Relaxed structures from a DFT study of anatase TiO2 with 1 C for Ti in 8 formula units; stress-free

They can include metastable forms, forms that only their symmetry keeps from distorting, and reference structures, such as a clean host or a free molecule. Many lattices were held, and may come from another functional. Learned potentials proposed many of the starting structures, and made any amorphous part.

A crystal, started in the anatase structure (1 C, 16 O and 7 Ti atoms), relaxed in PBEsol with the lattice free:
24
Lattice="3.8417 3.7781 -0.0632 3.8054 -3.742 0.0415 0.0268 0.1304 -9.528" pbc="T T T"
Ti 0.066 0.118 -9.518
O 3.777 1.939 -9.159
O 4.002 -1.796 -9.053
O 0.104 0.095 -7.506
O 3.646 0.07 -7.469
Ti 3.898 1.892 -7.314
Ti 3.719 -1.839 -6.946
O 5.668 1.866 -6.808
O 5.803 -1.429 -6.48
C 6.319 -1.088 -5.315
O 3.67 -1.953 -5.152
O 3.693 2.137 -5.192
Ti 1.923 -1.745 -4.659
O 5.771 -0.279 -4.523
O 1.958 -0.032 -4.283
O 5.645 1.716 -2.9
Ti 1.911 0.059 -2.414
O 1.984 1.832 -2.431
Ti 5.757 -0.096 -2.235
O 3.858 3.763 -1.995
O 3.807 -0.144 -1.931
O 5.753 0.065 -0.353
O 1.908 -0.212 -0.332
Ti 3.748 -0.137 -0.038

A crystal, started in the anatase structure (1 C, 16 O and 7 Ti atoms), relaxed in r2SCAN+rVV10 with the lattice free:
24
Lattice="3.8382 3.78 -0.0586 3.7994 -3.7412 0.0348 0.0296 0.1168 -9.4846" pbc="T T T"
Ti 0.084 0.101 -9.477
O 3.765 1.923 -9.116
O 4.029 -1.812 -9.009
O 0.116 0.074 -7.463
O 3.622 0.052 -7.427
Ti 3.886 1.873 -7.273
Ti 3.725 -1.86 -6.908
O 5.657 1.833 -6.775
O 5.785 -1.434 -6.453
C 6.293 -1.087 -5.29
O 3.664 -1.978 -5.115
O 3.667 2.147 -5.147
Ti 1.913 -1.747 -4.644
O 5.738 -0.274 -4.512
O 1.962 -0.027 -4.289
O 5.62 1.73 -2.882
Ti 1.915 0.071 -2.419
O 2.032 1.839 -2.418
Ti 5.751 -0.089 -2.238
O 3.812 -0.168 -1.933
O 0.023 0.023 -1.935
O 5.75 0.078 -0.351
O 1.912 -0.233 -0.339
Ti 3.756 -0.146 -0.038

A crystal, started in the anatase structure (1 C, 16 O and 7 Ti atoms), relaxed in LDA with the lattice free:
24
Lattice="3.7978 3.7409 -0.0624 3.7631 -3.7064 0.0312 0.0387 0.1166 -9.4152" pbc="T T T"
Ti 0.092 0.098 -9.413
O 3.748 1.903 -9.065
O 4.021 -1.797 -8.932
O 0.099 0.069 -7.407
O 3.577 0.051 -7.385
Ti 3.843 1.866 -7.227
Ti 3.691 -1.834 -6.87
O 5.601 1.818 -6.73
O 5.723 -1.414 -6.404
C 6.238 -1.081 -5.246
O 3.64 -1.95 -5.082
O 3.645 2.113 -5.115
Ti 1.898 -1.731 -4.617
O 5.695 -0.268 -4.459
O 1.938 -0.02 -4.262
O 5.568 1.722 -2.863
Ti 1.897 0.043 -2.399
O 2.008 1.815 -2.41
Ti 5.692 -0.098 -2.239
O 3.778 -0.166 -1.927
O 0.023 0.023 -1.921
O 5.695 0.069 -0.352
O 1.898 -0.238 -0.342
Ti 3.733 -0.142 -0.038
